Relaxed structures: Im-3m Cr(110) on Ia-3 Lu2O3(110)

6 cells of Cr(110) on 1 of Lu2O3(110), with [2-2-1] along [1-1-1]; the film is strained by +0.2% and +0.2% in the plane and −0.2% along its normal. The learned potential PET-MAD placed the film on the substrate, for up to three pairs of terminations. DFT then relaxed up to 6 Å on each side of the interface, with the rest of the substrate held and the rest of the film rigid, and the same atoms of each slab alone.

The strained slab of Im-3m Cr(110) alone (Cr72), relaxed in r2SCAN+rVV10:
72
Lattice="8.8676 0 0 -2.9559 8.3605 0 0 0 24" pbc="T T F"
Cr 2.038 1.979 6.794
Cr 4.994 1.979 6.794
Cr 7.95 1.979 6.794
Cr 0.56 4.069 6.794
Cr 3.516 4.069 6.794
Cr 6.472 4.069 6.794
Cr -0.917 6.16 6.794
Cr 2.038 6.16 6.794
Cr 4.994 6.16 6.794
Cr -2.395 8.25 6.794
Cr 0.56 8.25 6.794
Cr 3.516 8.25 6.794
Cr 0.56 1.979 8.876
Cr 3.516 1.979 8.876
Cr 6.472 1.979 8.876
Cr -0.917 4.069 8.876
Cr 2.038 4.069 8.876
Cr 4.994 4.069 8.876
Cr 0.56 6.16 8.876
Cr 3.516 6.16 8.876
Cr 6.472 6.16 8.876
Cr -0.917 8.25 8.876
Cr 2.038 8.25 8.876
Cr 4.994 8.25 8.876
Cr 2.038 1.979 10.959
Cr 4.994 1.979 10.959
Cr 7.95 1.979 10.959
Cr 0.56 4.069 10.959
Cr 3.516 4.069 10.959
Cr 6.472 4.069 10.959
Cr -0.917 6.16 10.959
Cr 2.038 6.16 10.959
Cr 4.994 6.16 10.959
Cr -2.395 8.25 10.959
Cr 0.56 8.25 10.959
Cr 3.516 8.25 10.959
Cr 0.56 1.979 13.041
Cr 3.516 1.979 13.041
Cr 6.472 1.979 13.041
Cr -0.917 4.069 13.041
Cr 2.038 4.069 13.041
Cr 4.994 4.069 13.041
Cr 0.56 6.16 13.041
Cr 3.516 6.16 13.041
Cr 6.472 6.16 13.041
Cr -0.917 8.25 13.041
Cr 2.038 8.25 13.041
Cr 4.994 8.25 13.041
Cr 2.038 1.979 15.124
Cr 4.994 1.979 15.124
Cr 7.95 1.979 15.124
Cr 0.56 4.069 15.124
Cr 3.516 4.069 15.124
Cr 6.472 4.069 15.124
Cr -0.917 6.16 15.124
Cr 2.038 6.16 15.124
Cr 4.994 6.16 15.124
Cr -2.395 8.25 15.124
Cr 0.56 8.25 15.124
Cr 3.516 8.25 15.124
Cr 0.56 1.979 17.206
Cr 3.516 1.979 17.206
Cr 6.472 1.979 17.206
Cr -0.917 4.069 17.206
Cr 2.038 4.069 17.206
Cr 4.994 4.069 17.206
Cr 0.56 6.16 17.206
Cr 3.516 6.16 17.206
Cr 6.472 6.16 17.206
Cr -0.917 8.25 17.206
Cr 2.038 8.25 17.206
Cr 4.994 8.25 17.206
